Relaxed structures from a DFT study of these cases:
- tetrakis(ethylmethylamido)hafnium adsorbed on a full inhibitor layer of acetic acid (bound by AcOH + NH2* → C2H3O2* + NH3; 4.3 per nm²) on amorphous Si3N4 with 4.3 NH2 and 4.3 NH per nm²
- the reaction N-H* + Hf(NEtMe)4 → N-Hf(NEtMe)3* + HNEtMe (Hf(NEtMe)4 = tetrakis(ethylmethylamido)hafnium) at a full inhibitor layer of acetic acid (bound by AcOH + NH2* → C2H3O2* + NH3; 4.3 per nm²) on amorphous Si3N4 with 4.3 NH2 and 4.3 NH per nm²
- the reaction [C2H3O2]* + Hf(NEtMe)4 → NEtMe* + [C2H3O2]Hf(NEtMe)3 (Hf(NEtMe)4 = tetrakis(ethylmethylamido)hafnium) at a full inhibitor layer of acetic acid (bound by AcOH + NH2* → C2H3O2* + NH3; 4.3 per nm²) on amorphous Si3N4 with 4.3 NH2 and 4.3 NH per nm²
- tetrakis(ethylmethylamido)hafnium adsorbed on a full inhibitor layer of acetic acid (bound by AcOH + NH2* → C2H3O2* + NH3; 4.3 per nm²), less one molecule per cell, on amorphous Si3N4 with 4.3 NH2 and 4.3 NH per nm²
- the reaction N-H* + Hf(NEtMe)4 → N-Hf(NEtMe)3* + HNEtMe (Hf(NEtMe)4 = tetrakis(ethylmethylamido)hafnium) at a full inhibitor layer of acetic acid (bound by AcOH + NH2* → C2H3O2* + NH3; 4.3 per nm²), less one molecule per cell, on amorphous Si3N4 with 4.3 NH2 and 4.3 NH per nm²
- the reaction [C2H3O2]* + Hf(NEtMe)4 → NEtMe* + [C2H3O2]Hf(NEtMe)3 (Hf(NEtMe)4 = tetrakis(ethylmethylamido)hafnium) at a full inhibitor layer of acetic acid (bound by AcOH + NH2* → C2H3O2* + NH3; 4.3 per nm²), less one molecule per cell, on amorphous Si3N4 with 4.3 NH2 and 4.3 NH per nm²

They can include metastable forms and reference structures, such as a clean host or a free molecule. Learned potentials proposed many of the starting structures, and made any amorphous part.

A slab (C20H64HfN46O8Si31), relaxed in r2SCAN+rVV10 with the first 39 atoms held:
170
Lattice="10.7284 0 0 0.5929 10.8538 0 0 0 30" pbc="T T F"
H 2.188 4.547 6
H 5.754 2.33 6.18
H 10.494 4.261 6.169
H 3.997 7.335 6.398
H 6.981 8.052 6.418
H 3.483 2.948 6.589
H 6.258 10.457 6.727
H 5.228 4.859 6.786
Si 1.007 4.577 6.898
H 1.956 8.568 7.009
H 10.335 1.802 7.178
N 3.734 6.919 7.282
Si 5.192 1.868 7.478
N 3.711 2.662 7.536
N 8.811 6.255 7.483
H 2.967 10.382 7.474
N 5.474 0.144 7.553
H 8.732 0.884 7.606
H 11.187 8.916 7.608
N 0.959 6.191 7.706
Si 7.428 7.49 7.714
N 8.138 0.096 7.828
Si 4.791 5.75 7.882
Si 2.231 7.385 7.867
N 10.335 8.554 8.019
N 1.193 3.546 8.275
Si 10.277 6.88 8.401
N 3.258 10.443 8.433
Si 10.619 2.415 8.501
N 6.178 6.616 8.522
Si 6.697 0.455 8.707
N 6.376 2.136 8.839
Si 2.889 3.427 8.774
Si 9.291 9.658 8.783
Si 8.696 4.95 8.914
N 7.897 8.588 8.904
N 9.094 3.269 8.985
N 3.942 4.813 9.137
N 2.371 7.853 9.543
Si 2.259 0.795 9.616
N 0.54 1.145 9.569
Si 3.479 9.261 9.634
Si 7.488 3.033 9.845
N 9.799 5.962 9.787
N 7.274 4.743 9.891
N 3.082 2.264 9.989
N 4.976 8.639 10.016
Si 6.634 8.92 10.031
Si 6.422 6.201 10.214
N 7.109 10.528 10.335
N 9.648 10.524 10.309
Si 3.938 5.088 10.831
N 3.403 10.556 10.813
Si 10.518 0.278 10.905
Si 1.972 7.067 11.102
N 7.031 7.594 11.091
N 5.011 6.291 11.238
N 2.311 5.341 11.279
N 7.742 2.471 11.479
Si 10.038 5.746 11.453
Si 8.432 10.307 11.499
Si 3.673 2.456 11.598
N 4.667 3.798 11.643
Si 4.711 7.945 11.63
N 0.951 9.694 11.627
N 0.389 7.053 11.738
N 10.528 4.102 11.8
N 4.741 1.25 12.14
N 3.038 7.998 12.138
N 10.476 1.374 12.282
Si 9.395 2.787 12.326
Si 1.441 4.233 12.313
N 8.968 8.838 12.35
Si 4.366 10.71 12.261
Si 10.644 8.559 12.426
Si 6.431 1.69 12.495
N 2.23 2.703 12.549
N 8.74 6.022 12.527
Si 7.939 7.49 12.51
H 4.903 4.108 12.585
N 5.251 9.285 12.609
Si 2.138 9.36 12.836
N 7.367 0.334 12.868
Si 1.285 1.402 13.176
H 8.55 5.307 13.229
N 2.918 10.845 13.316
H 5.719 9.218 13.501
H 7.899 10.681 13.738
O 6.209 2.611 13.892
N 8.943 3.274 13.882
O 1.313 4.902 13.87
O 7.047 7.669 13.919
N 0.878 8.768 13.878
H 8.008 3.212 14.251
O 3.515 5.105 14.275
H 1.002 8.02 14.547
H 9.64 3.407 14.598
O 0.837 1.941 14.69
C 2.365 5.162 14.655
O 6.818 5.558 14.677
C 6.541 6.726 14.757
O 5.239 0.894 14.989
C 5.624 2.043 14.986
H 4.67 7.573 15.233
H 9.732 10.39 15.273
H 8.366 1.091 15.566
H 8.016 10.451 15.729
H 5.231 3.955 15.828
C 5.603 7.332 15.753
C 8.411 0.056 15.919
C 0.613 1.49 15.913
H 1.466 10.265 15.868
H 2.377 0.306 16.044
C 5.579 2.972 16.144
C 1.956 5.495 16.059
H 1.045 6.094 16.083
H 6.011 8.26 16.155
H 10.013 8.357 16.253
C 1.334 0.273 16.362
H 6.604 3.098 16.521
H 5.394 6.619 16.546
O 10.562 2.125 16.61
H 1.723 4.557 16.574
H 2.767 5.991 16.585
H 9.935 4.232 16.671
H 8.457 5.199 16.745
H 4.962 2.549 16.934
N 8.731 -0.001 17.326
C 9.176 4.621 17.346
C 10.106 8.468 17.337
H 1.23 0.176 17.439
H 11.139 8.745 17.565
H 8.104 9.176 17.667
H 9.901 7.496 17.791
C 9.136 9.522 17.871
H 9.678 5.334 18.018
N 8.514 3.545 18.063
H 6.793 4.744 18.182
Hf 9.24 1.629 18.504
H 6.433 0.644 18.68
C 7.391 4.081 18.832
H 2.149 2.325 18.878
H 0.777 3.45 18.895
H 9.229 9.575 18.961
H 6.734 3.261 19.131
C 1.231 2.606 19.426
N 0.297 1.504 19.51
H 2.356 10.845 19.6
C 6.614 0.672 19.759
H 8.422 5.721 19.838
N 7.962 1.133 20.035
H 0.717 10.36 20.035
C 0.852 0.32 20.138
C 7.799 4.858 20.082
H 7.008 10.516 20.144
H 5.862 1.341 20.209
H 1.543 2.985 20.408
H 6.917 5.227 20.614
H 8.361 4.212 20.759
C 8.197 1.313 21.457
C 1.211 0.48 21.614
H 9.149 1.837 21.58
H 1.998 1.221 21.756
H 7.42 1.97 21.884
H 9.59 10.194 21.855
H 2.168 10.388 22.021
H 0.341 0.79 22.193
H 7.871 10.346 22.233
C 8.236 0.013 22.258
H 8.475 0.212 23.305

A slab (C20H64HfN46O8Si31), relaxed in r2SCAN+rVV10 with the first 39 atoms held:
170
Lattice="10.7284 0 0 0.5929 10.8538 0 0 0 30" pbc="T T F"
H 2.188 4.547 6
H 5.754 2.33 6.18
H 10.494 4.261 6.169
H 3.997 7.335 6.398
H 6.981 8.052 6.418
H 3.483 2.948 6.589
H 6.258 10.457 6.727
H 5.228 4.859 6.786
Si 1.007 4.577 6.898
H 1.956 8.568 7.009
H 10.335 1.802 7.178
N 3.734 6.919 7.282
Si 5.192 1.868 7.478
N 3.711 2.662 7.536
N 8.811 6.255 7.483
H 2.967 10.382 7.474
N 5.474 0.144 7.553
H 8.732 0.884 7.606
H 11.187 8.916 7.608
N 0.959 6.191 7.706
Si 7.428 7.49 7.714
N 8.138 0.096 7.828
Si 4.791 5.75 7.882
Si 2.231 7.385 7.867
N 10.335 8.554 8.019
N 1.193 3.546 8.275
Si 10.277 6.88 8.401
N 3.258 10.443 8.433
Si 10.619 2.415 8.501
N 6.178 6.616 8.522
Si 6.697 0.455 8.707
N 6.376 2.136 8.839
Si 2.889 3.427 8.774
Si 9.291 9.658 8.783
Si 8.696 4.95 8.914
N 7.897 8.588 8.904
N 9.094 3.269 8.985
N 3.942 4.813 9.137
N 2.371 7.853 9.543
Si 2.259 0.795 9.614
N 0.541 1.144 9.568
Si 3.477 9.262 9.638
Si 7.489 3.034 9.839
N 9.803 5.96 9.784
N 7.27 4.742 9.884
N 3.086 2.262 9.986
N 4.977 8.649 10.031
Si 6.636 8.92 10.035
Si 6.421 6.2 10.215
N 7.111 10.529 10.339
N 9.649 10.523 10.309
Si 3.935 5.091 10.828
N 3.402 10.561 10.814
Si 10.521 0.269 10.903
Si 1.965 7.072 11.109
N 7.031 7.593 11.09
N 5.007 6.293 11.233
N 2.308 5.345 11.28
Si 10.035 5.747 11.448
N 7.748 2.467 11.471
Si 8.435 10.31 11.502
Si 3.675 2.454 11.595
N 4.664 3.799 11.641
Si 4.706 7.942 11.64
N 0.952 9.687 11.631
N 10.53 4.105 11.801
N 11.11 7.054 11.751
N 4.745 1.251 12.147
N 3.034 7.998 12.146
N 10.478 1.371 12.275
Si 9.404 2.788 12.31
Si 1.445 4.234 12.314
N 8.962 8.841 12.349
Si 4.37 10.707 12.259
Si 10.637 8.563 12.447
Si 6.438 1.694 12.488
N 2.232 2.702 12.542
N 8.704 5.993 12.483
Si 7.941 7.485 12.503
H 4.885 4.11 12.585
N 5.263 9.283 12.619
Si 2.135 9.361 12.848
N 7.39 0.352 12.879
Si 1.287 1.402 13.168
H 8.621 5.304 13.233
N 2.924 10.847 13.321
H 5.547 9.157 13.581
H 7.883 10.677 13.734
O 6.225 2.635 13.882
N 8.96 3.322 13.866
O 1.316 4.908 13.866
O 6.988 7.532 13.894
N 0.87 8.794 13.89
H 8.122 3 14.321
O 3.515 5.094 14.291
H 9.706 3.453 14.534
H 0.95 8.083 14.602
O 0.823 1.964 14.666
C 2.361 5.196 14.651
O 5.294 0.923 15.019
C 5.656 2.078 14.988
C 7.586 7.499 15.111
O 8.787 7.475 15.233
H 9.803 10.316 15.488
H 8.506 1.071 15.651
H 5.313 4.021 15.797
C 0.663 1.611 15.926
C 1.937 5.618 16.026
H 0.995 6.166 16.007
H 5.776 6.826 16.013
H 1.566 10.393 16.033
H 8.108 10.495 15.974
C 8.525 0.072 16.099
H 2.46 0.478 16.058
C 5.609 3.027 16.132
C 6.589 7.522 16.225
H 8.162 4.923 16.257
H 6.158 8.525 16.29
C 1.436 0.448 16.432
H 9.827 4.381 16.488
H 2.724 6.194 16.507
O 10.624 2.284 16.602
H 6.619 3.091 16.564
H 1.76 4.712 16.615
H 10.607 8.579 16.732
H 4.934 2.652 16.899
C 8.934 4.708 17.016
H 7.076 7.282 17.166
N 8.888 0.143 17.497
H 1.39 0.43 17.517
H 9.172 5.671 17.489
C 10.546 8.744 17.809
H 8.448 9.213 17.898
N 8.482 3.71 17.968
H 6.714 4.845 18.12
H 0.772 9.142 18.163
C 9.405 9.701 18.153
H 10.387 7.769 18.28
Hf 9.337 1.878 18.535
H 2.219 2.713 18.731
H 6.593 0.79 18.836
H 0.83 3.818 18.758
C 7.395 4.273 18.774
H 6.802 3.463 19.205
H 9.39 9.861 19.237
C 1.327 3.015 19.313
N 0.415 1.911 19.516
H 8.474 6.013 19.526
H 1.909 0.432 19.686
C 6.785 0.904 19.906
C 7.876 5.18 19.903
N 8.113 1.445 20.127
C 1.008 0.79 20.221
H 1.69 3.457 20.25
H 0.885 10.813 20.205
H 6.004 1.565 20.32
H 7.233 10.769 20.364
H 7.032 5.601 20.456
H 8.492 4.611 20.602
C 8.356 1.743 21.528
H 9.289 2.31 21.597
C 1.404 1.07 21.67
H 2.177 1.837 21.733
H 7.559 2.402 21.915
H 1.8 0.165 22.135
H 9.835 10.697 22.07
H 0.543 1.405 22.25
C 8.455 0.511 22.426
H 8.112 10.804 22.448
H 8.689 0.8 23.453

A slab (C8H32N42O8Si31), relaxed in r2SCAN+rVV10 with the first 39 atoms held:
121
Lattice="10.7284 0 0 0.5929 10.8538 0 0 0 25" pbc="T T F"
H 2.188 4.547 6
H 5.754 2.33 6.18
H 10.494 4.261 6.169
H 3.997 7.335 6.398
H 6.981 8.052 6.418
H 3.483 2.948 6.589
H 6.258 10.457 6.727
H 5.228 4.859 6.786
Si 1.007 4.577 6.898
H 1.956 8.568 7.009
H 10.335 1.802 7.179
N 3.734 6.919 7.282
Si 5.192 1.868 7.478
N 3.711 2.662 7.536
N 8.811 6.255 7.483
H 2.967 10.382 7.474
N 5.474 0.144 7.553
H 8.732 0.884 7.606
H 11.187 8.916 7.608
N 0.959 6.191 7.706
Si 7.428 7.49 7.714
N 8.138 0.096 7.828
Si 4.791 5.75 7.882
Si 2.231 7.385 7.867
N 10.335 8.554 8.019
N 1.193 3.546 8.275
Si 10.277 6.88 8.401
N 3.258 10.443 8.433
Si 10.619 2.415 8.501
N 6.178 6.616 8.522
Si 6.697 0.455 8.707
N 6.376 2.136 8.839
Si 2.889 3.427 8.774
Si 9.291 9.658 8.783
Si 8.696 4.95 8.914
N 7.897 8.588 8.904
N 9.094 3.269 8.985
N 3.942 4.813 9.137
N 2.371 7.853 9.543
Si 2.259 0.796 9.614
N 0.54 1.142 9.567
Si 3.478 9.262 9.638
Si 7.492 3.033 9.837
N 9.803 5.96 9.782
N 7.27 4.74 9.884
N 3.086 2.262 9.99
N 4.976 8.647 10.031
Si 6.636 8.919 10.035
Si 6.42 6.198 10.214
N 7.108 10.53 10.342
N 9.647 10.521 10.313
Si 3.931 5.091 10.828
N 3.404 10.561 10.813
Si 10.522 0.27 10.905
Si 1.962 7.071 11.108
N 7.034 7.59 11.085
N 5.006 6.291 11.233
N 2.304 5.342 11.279
Si 10.032 5.747 11.445
N 7.756 2.463 11.466
Si 8.432 10.316 11.508
Si 3.667 2.453 11.605
N 4.658 3.798 11.64
Si 4.702 7.94 11.639
N 0.951 9.686 11.628
N 11.105 7.056 11.746
N 10.523 4.103 11.793
N 3.032 7.996 12.146
N 4.741 1.254 12.173
N 10.479 1.368 12.276
Si 9.413 2.785 12.309
Si 1.438 4.229 12.311
Si 4.367 10.705 12.26
Si 10.633 8.564 12.443
N 8.953 8.844 12.362
Si 6.441 1.709 12.485
N 8.705 5.993 12.483
Si 7.936 7.482 12.501
N 2.224 2.7 12.55
H 4.897 4.109 12.579
N 5.266 9.281 12.616
Si 2.132 9.359 12.849
N 7.393 0.368 12.888
Si 1.278 1.398 13.198
H 8.605 5.299 13.224
N 2.927 10.839 13.322
H 5.529 9.146 13.583
H 7.833 10.675 13.724
O 6.239 2.702 13.843
N 8.998 3.321 13.883
O 1.277 4.906 13.855
O 6.961 7.5 13.878
N 0.863 8.79 13.885
O 3.46 5.129 14.318
H 8.311 2.815 14.419
H 9.798 3.531 14.47
H 0.942 8.08 14.599
O 0.822 1.927 14.692
C 2.298 5.188 14.67
C 5.727 2.18 14.984
O 5.484 1.001 15.112
C 7.495 7.324 15.111
O 8.686 7.265 15.299
H 4.844 3.985 15.653
H 5.663 6.534 15.866
H 1.337 10.381 15.864
C 0.823 1.647 16.011
C 5.529 3.224 16.033
C 1.836 5.541 16.046
H 0.987 6.225 16.008
H 2.356 0.178 16.067
H 6.48 3.72 16.24
C 6.436 7.243 16.166
H 5.957 8.221 16.261
C 1.32 0.291 16.392
H 1.463 4.628 16.52
H 2.652 5.956 16.632
O 0.424 2.482 16.784
H 5.136 2.77 16.939
H 6.878 6.965 17.118
H 1.238 0.167 17.467

A slab (C8H32N42O8Si31), relaxed in r2SCAN+rVV10 with the first 39 atoms held:
121
Lattice="10.7284 0 0 0.5929 10.8538 0 0 0 25" pbc="T T F"
H 2.188 4.547 6
H 5.754 2.33 6.18
H 10.494 4.261 6.169
H 3.997 7.335 6.398
H 6.981 8.052 6.418
H 3.483 2.948 6.589
H 6.258 10.457 6.727
H 5.228 4.859 6.786
Si 1.007 4.577 6.898
H 1.956 8.568 7.009
H 10.335 1.802 7.179
N 3.734 6.919 7.282
Si 5.192 1.868 7.478
N 3.711 2.662 7.536
N 8.811 6.255 7.483
H 2.967 10.382 7.474
N 5.474 0.144 7.553
H 8.732 0.884 7.606
H 11.187 8.916 7.608
N 0.959 6.191 7.706
Si 7.428 7.49 7.714
N 8.138 0.096 7.828
Si 4.791 5.75 7.882
Si 2.231 7.385 7.867
N 10.335 8.554 8.019
N 1.193 3.546 8.275
Si 10.277 6.88 8.401
N 3.258 10.443 8.433
Si 10.619 2.415 8.501
N 6.178 6.616 8.522
Si 6.697 0.455 8.707
N 6.376 2.136 8.839
Si 2.889 3.427 8.774
Si 9.291 9.658 8.783
Si 8.696 4.95 8.914
N 7.897 8.588 8.904
N 9.094 3.269 8.985
N 3.942 4.813 9.137
N 2.371 7.853 9.543
Si 2.257 0.796 9.613
N 0.538 1.14 9.564
Si 3.479 9.261 9.636
Si 7.492 3.033 9.837
N 9.803 5.958 9.784
N 7.27 4.741 9.883
N 3.076 2.266 9.995
N 4.977 8.645 10.029
Si 6.637 8.919 10.034
Si 6.421 6.199 10.214
N 7.106 10.53 10.342
N 9.645 10.519 10.315
Si 3.932 5.092 10.828
N 3.405 10.561 10.809
Si 10.52 0.27 10.903
Si 1.963 7.074 11.108
N 7.037 7.589 11.083
N 5.008 6.291 11.233
N 2.305 5.344 11.28
Si 10.035 5.75 11.449
N 7.756 2.468 11.467
Si 8.43 10.316 11.509
Si 3.663 2.455 11.61
N 4.656 3.798 11.642
Si 4.704 7.941 11.638
N 0.955 9.687 11.624
N 11.105 7.062 11.745
N 10.53 4.109 11.81
N 3.033 7.998 12.148
N 4.742 1.256 12.169
N 10.478 1.371 12.271
Si 9.414 2.787 12.311
Si 1.446 4.235 12.324
Si 4.369 10.706 12.252
Si 10.634 8.569 12.444
N 8.952 8.845 12.37
Si 6.441 1.712 12.482
N 8.708 5.997 12.491
Si 7.933 7.483 12.503
N 2.227 2.702 12.572
H 4.884 4.114 12.582
N 5.269 9.284 12.61
Si 2.132 9.363 12.85
N 7.393 0.371 12.887
Si 1.271 1.392 13.197
H 8.622 5.313 13.242
N 2.932 10.842 13.312
H 5.543 9.153 13.574
H 7.839 10.681 13.725
O 6.233 2.701 13.846
N 8.996 3.318 13.886
O 1.311 4.95 13.858
O 6.931 7.498 13.856
N 0.861 8.802 13.884
O 3.508 5.179 14.248
H 8.298 2.814 14.409
H 9.799 3.499 14.48
C 2.352 5.341 14.595
H 0.932 8.12 14.624
O 0.768 1.819 14.711
C 5.698 2.177 14.972
O 5.454 0.996 15.091
C 7.371 7.229 15.109
O 8.539 7.105 15.377
H 4.788 3.97 15.635
H 5.464 6.46 15.668
H 3.058 0.674 15.829
C 1.36 1.95 15.924
C 1.958 5.973 15.893
H 0.916 6.29 15.891
C 5.473 3.212 16.024
H 2.631 6.8 16.116
C 6.229 7.126 16.072
H 6.416 3.716 16.246
H 5.77 8.113 16.182
H 2.157 10.702 16.218
C 2.131 0.761 16.401
O 1.202 2.963 16.555
H 2.066 5.217 16.673
H 5.07 2.752 16.921
H 6.581 6.784 17.041
H 2.36 0.879 17.457

A slab (C20H64HfN46O8Si31), relaxed in r2SCAN+rVV10 with the first 39 atoms held:
170
Lattice="10.7284 0 0 0.5929 10.8538 0 0 0 30" pbc="T T F"
H 2.188 4.547 6
H 5.754 2.33 6.18
H 10.494 4.261 6.169
H 3.997 7.335 6.398
H 6.981 8.052 6.417
H 3.483 2.948 6.589
H 6.258 10.457 6.727
H 5.228 4.859 6.786
Si 1.007 4.577 6.898
H 1.956 8.568 7.009
H 10.335 1.802 7.178
N 3.734 6.919 7.282
Si 5.192 1.868 7.478
N 3.711 2.662 7.536
N 8.811 6.255 7.483
H 2.967 10.382 7.474
N 5.474 0.144 7.553
H 8.732 0.884 7.606
H 11.187 8.916 7.608
N 0.959 6.191 7.706
Si 7.428 7.49 7.714
N 8.138 0.096 7.828
Si 4.791 5.75 7.882
Si 2.231 7.385 7.867
N 10.335 8.554 8.019
N 1.193 3.546 8.275
Si 10.277 6.88 8.401
N 3.258 10.443 8.433
Si 10.619 2.415 8.501
N 6.178 6.616 8.522
Si 6.697 0.455 8.707
N 6.376 2.136 8.839
Si 2.889 3.427 8.774
Si 9.291 9.658 8.783
Si 8.696 4.95 8.914
N 7.897 8.588 8.904
N 9.094 3.269 8.985
N 3.942 4.813 9.137
N 2.371 7.853 9.543
Si 2.244 0.792 9.611
N 0.531 1.159 9.584
Si 3.474 9.259 9.627
N 9.82 5.935 9.804
Si 7.494 3.033 9.882
N 7.273 4.743 9.886
N 3.065 2.259 9.984
N 4.969 8.64 10.016
Si 6.628 8.913 10.022
Si 6.418 6.192 10.208
N 7.097 10.521 10.326
N 9.635 10.562 10.31
Si 3.94 5.09 10.819
N 3.392 10.55 10.8
Si 10.498 0.318 10.928
Si 1.957 7.072 11.098
N 7.036 7.58 11.06
N 5.005 6.293 11.229
N 2.306 5.345 11.256
N 7.73 2.518 11.549
Si 10.044 5.743 11.49
Si 8.416 10.313 11.485
Si 3.689 2.461 11.571
N 4.698 3.787 11.58
Si 4.694 7.939 11.624
N 0.942 9.708 11.592
N 11.109 7.069 11.76
N 10.549 4.152 12.032
N 4.751 1.244 12.089
N 3.022 7.994 12.146
Si 4.382 10.708 12.217
N 10.499 1.391 12.343
N 8.947 8.84 12.318
Si 1.504 4.277 12.377
Si 10.625 8.592 12.419
Si 6.432 1.689 12.494
H 4.93 4.094 12.522
N 8.701 6.012 12.521
Si 7.919 7.493 12.48
N 2.272 2.732 12.571
Si 9.4 2.796 12.595
N 5.262 9.283 12.579
Si 2.128 9.385 12.801
N 7.371 0.337 12.858
Si 1.336 1.409 13.166
H 8.611 5.351 13.289
N 2.949 10.844 13.282
H 5.505 9.181 13.552
H 7.905 10.683 13.725
O 6.884 7.547 13.81
O 6.077 2.518 13.944
O 1.68 5.12 13.877
O 3.927 5.129 13.922
N 0.85 8.861 13.86
H 7.931 2.98 14.244
N 8.945 3.09 14.215
C 2.864 5.541 14.335
H 0.908 8.181 14.602
O 1.006 1.866 14.741
O 5.203 0.633 14.82
C 5.364 1.838 14.876
H 3.202 7.515 14.947
C 7.324 8.004 14.995
H 8.936 0.424 15.091
H 7.304 4.961 15.111
H 10.914 6.284 15.195
O 8.504 8.094 15.237
H 10.864 4.07 15.318
C 2.847 6.591 15.411
H 4.328 3.571 15.497
H 9.294 5.792 15.521
H 8.094 10.367 15.576
H 5.944 9.462 15.675
H 2.818 0.279 15.824
H 5.341 7.793 15.754
H 2.021 10.055 15.844
C 0.878 1.22 15.884
C 4.81 2.702 15.94
H 1.881 6.762 15.87
C 6.213 8.425 15.905
C 8.366 0.068 15.953
H 5.813 5.234 15.981
C 10.279 5.862 15.975
C 6.905 5.221 16.095
N 10.711 4.46 16.247
H 3.57 6.306 16.175
C 1.829 0.133 16.254
H 2.087 4.112 16.335
H 7.222 6.238 16.343
H 5.653 3.061 16.541
H 9.581 10.189 16.487
O 10.721 1.562 16.649
H 4.126 2.135 16.568
Hf 8.903 2.97 16.683
N 7.927 1.168 16.775
H 10.172 7.818 16.819
H 6.541 8.389 16.941
C 1.239 4.278 17.004
N 7.381 4.313 17.117
H 5.974 0.525 17.202
C 10.212 6.79 17.175
H 1.852 0.056 17.339
H 1.455 5.146 17.621
C 6.908 0.77 17.734
H 1.143 3.421 17.668
H 9.31 6.623 17.763
H 11.07 6.699 17.843
H 4.832 5.27 17.905
H 8.059 9.534 18.003
H 6.689 1.628 18.379
C 6.889 4.716 18.431
H 4.993 3.647 18.589
C 5.374 4.668 18.638
H 7.222 5.749 18.642
C 7.848 10.417 18.609
N 9.499 2.957 18.685
H 9.749 0.899 18.77
H 9.63 5.041 18.87
H 7.357 4.071 19.174
H 8.716 10.599 19.239
H 7.003 10.181 19.26
C 9.937 1.769 19.399
C 9.841 4.142 19.442
H 0.306 1.805 19.552
H 5.134 5.066 19.626
H 10.911 4.161 19.716
H 9.28 4.227 20.383
H 8.183 1.601 20.662
C 9.271 1.569 20.76
H 9.548 0.598 21.179
H 9.569 2.331 21.48

A slab (C17H55HfN45O8Si31), relaxed in r2SCAN+rVV10 with the first 39 atoms held:
157
Lattice="10.7284 0 0 0.5929 10.8538 0 0 0 30" pbc="T T F"
H 2.188 4.547 6
H 5.754 2.33 6.18
H 10.494 4.261 6.169
H 3.997 7.335 6.398
H 6.981 8.052 6.417
H 3.483 2.948 6.589
H 6.258 10.457 6.727
H 5.228 4.859 6.786
Si 1.007 4.577 6.898
H 1.956 8.568 7.009
H 10.335 1.802 7.178
N 3.734 6.919 7.282
Si 5.192 1.868 7.478
N 3.711 2.662 7.536
N 8.811 6.255 7.483
H 2.967 10.382 7.474
N 5.474 0.144 7.553
H 8.732 0.884 7.606
H 11.187 8.916 7.608
N 0.959 6.191 7.706
Si 7.428 7.49 7.714
N 8.138 0.096 7.828
Si 4.791 5.75 7.882
Si 2.231 7.385 7.867
N 10.335 8.554 8.019
N 1.193 3.546 8.275
Si 10.277 6.88 8.401
N 3.258 10.443 8.433
Si 10.619 2.415 8.501
N 6.178 6.616 8.522
Si 6.697 0.455 8.707
N 6.376 2.136 8.839
Si 2.889 3.427 8.774
Si 9.291 9.658 8.783
Si 8.696 4.95 8.914
N 7.897 8.588 8.904
N 9.094 3.269 8.985
N 3.942 4.813 9.137
N 2.371 7.853 9.543
Si 2.251 0.792 9.613
N 0.536 1.155 9.581
Si 3.477 9.258 9.631
N 9.807 5.952 9.795
Si 7.491 3.035 9.861
N 7.272 4.743 9.883
N 3.07 2.261 9.988
N 4.974 8.64 10.023
Si 6.633 8.914 10.031
Si 6.418 6.195 10.212
N 7.106 10.524 10.331
N 9.646 10.55 10.305
Si 3.935 5.085 10.826
N 3.399 10.553 10.804
Si 10.509 0.301 10.92
Si 1.963 7.065 11.101
N 7.035 7.582 11.08
N 5.006 6.287 11.23
N 2.3 5.336 11.254
N 7.74 2.506 11.517
Si 10.039 5.753 11.467
Si 8.431 10.313 11.486
Si 3.676 2.452 11.587
N 4.681 3.784 11.607
Si 4.697 7.934 11.631
N 0.95 9.707 11.617
N 11.112 7.064 11.754
N 10.536 4.133 11.907
N 4.746 1.241 12.112
N 3.027 7.991 12.142
Si 4.378 10.7 12.232
N 10.48 1.391 12.321
Si 1.472 4.255 12.347
N 8.964 8.845 12.319
Si 10.637 8.581 12.432
Si 6.434 1.686 12.484
Si 9.406 2.817 12.453
N 8.703 6.007 12.511
Si 7.937 7.499 12.494
N 2.245 2.707 12.573
H 4.896 4.1 12.551
N 5.262 9.276 12.595
Si 2.136 9.364 12.828
N 7.392 0.348 12.858
Si 1.306 1.39 13.177
H 8.678 5.377 13.31
N 2.941 10.839 13.298
H 5.539 9.163 13.559
H 7.896 10.69 13.721
O 6.12 2.535 13.929
O 1.517 4.983 13.883
O 3.761 5.139 13.938
O 6.985 7.615 13.879
N 0.864 8.821 13.875
H 7.932 3.098 14.122
N 8.947 3.223 14.054
C 2.681 5.286 14.474
H 0.906 8.117 14.599
O 0.86 1.8 14.75
H 9.313 0.415 14.913
O 5.31 0.647 14.864
C 5.456 1.853 14.902
C 7.549 7.97 15.055
H 7.253 5.21 15.217
O 8.743 7.918 15.232
H 4.461 3.602 15.555
H 8.605 10.302 15.59
H 2.923 0.417 15.811
H 2.107 6.799 15.844
H 6.249 9.485 15.759
C 8.825 0.134 15.851
C 2.517 5.787 15.864
H 2.165 10.16 15.869
C 0.976 1.311 15.973
C 4.95 2.726 15.979
H 5.646 7.843 16.017
C 6.54 8.467 16.041
H 9.622 5.969 16.144
Hf 9.228 3.1 16.162
C 1.959 0.24 16.286
H 5.908 5.233 16.337
C 7.006 5.232 16.283
H 1.786 5.155 16.372
H 3.478 5.802 16.373
H 10.134 10.389 16.436
N 8.302 1.29 16.547
H 5.835 3.075 16.529
H 4.294 2.17 16.644
H 7.355 6.184 16.697
O 0.229 1.772 16.831
N 7.617 4.126 16.981
H 6.972 8.494 17.038
C 10.144 5.78 17.085
H 10.998 6.471 17.098
N 10.569 4.393 17.182
H 6.634 0.249 17.253
H 2.043 0.15 17.366
C 7.434 0.902 17.641
H 9.477 6.107 17.895
H 6.94 1.793 18.026
H 1.418 3.357 18.095
C 0.741 4.19 18.309
C 7.472 4.249 18.426
H 1.378 5.08 18.432
H 5.413 4.964 18.526
H 9.152 10.084 18.48
C 8.134 0.185 18.796
H 5.566 3.223 18.769
H 7.906 5.203 18.768
H 8.062 3.462 18.906
C 6.041 4.185 18.964
H 8.948 0.798 19.192
H 10.243 2.97 19.615
C 10.785 3.918 19.648
H 8.022 10.836 19.606
H 10.074 4.707 19.898
H 6.05 4.343 20.044
H 0.792 3.857 20.455
